Computed properties of CsAuSe2 (P4/mbm)

This crystal was built from RbAuS2 (P4/mbm; itself a constructed crystal) by replacing Rb by Cs, then replacing S by Se.

Structure relaxed by HSE06 in the program VASP. Also run on that structure: r2SCAN+D4 (VASP). Relaxed separately: r2SCAN (VASP) and the machine-learned potential MACE-MPA-0.

Computing times, on virtual CPUs of a shared Intel Xeon server
Method | k-points | One run
HSE06 (VASP) | 2×2×4 | 5 min on 4 CPUs
r2SCAN (VASP) | 4×4×8 | 2.7 min on 2 CPUs
r2SCAN+D4 (VASP) | 4×4×8 | 5.8 min on 1 CPU
MS1 (VASP) | 4×4×8 | 4.2 min on 1 CPU
sX-LDA (VASP) | 2×2×4 | 3.1 min on 6 CPUs
MACE-MPA-0 | n/a | under 1 s on 1 CPU
One run is the wall time to compute the 8-atom cell from scratch, at fixed geometry with those k-points, plus any analysis of its bands, orbitals and charges, which differs between methods. Semilocal runs correct the energies, forces and stresses of HSE06 (VASP) for a coarse k-mesh, and a single run's time leaves them out.

The HSE06 k-mesh is coarse, which can put its gap about 0.05 eV off.

The crystal is tetragonal (P4/mbm). Its primitive cell in JSON:
{"lattice_angstrom": [[8.4478, 0.0, 0.0], [0.0, 8.4478, 0.0], [0.0, 0.0, 3.7539]], "species": ["Se", "Se", "Se", "Se", "Cs", "Cs", "Au", "Au"], "fractional": [[0.1362, 0.6362, 0.5], [0.8638, 0.3638, 0.5], [0.3638, 0.1362, 0.5], [0.6362, 0.8638, 0.5], [0.0, 0.0, 0.0], [0.5, 0.5, 0.0], [0.0, 0.5, 0.0], [0.5, 0.0, 0.0]]}

Au has 4 Se at 2.48 Å.

Property | Method and value
Band gap (eV) | HSE06 gives 1.84, r2SCAN gives 1.09, r2SCAN+D4 gives 1.15
Formation energy (eV/atom) | HSE06 gives −0.667, r2SCAN gives −0.732, MACE-MPA-0 gives −0.621
Volume per atom (Å³) | HSE06 gives 33.49, r2SCAN gives 32.98, MACE-MPA-0 gives 35.14
Harmonic-mean electron mass (m_e) | r2SCAN gives 0.564
Harmonic-mean hole mass (m_e) | r2SCAN gives 1.10

In HSE06 the gap is indirect; the valence edge is mainly Se p and Au d.

At 0 K, MACE-MPA-0 finds almost no stiffness against one strain.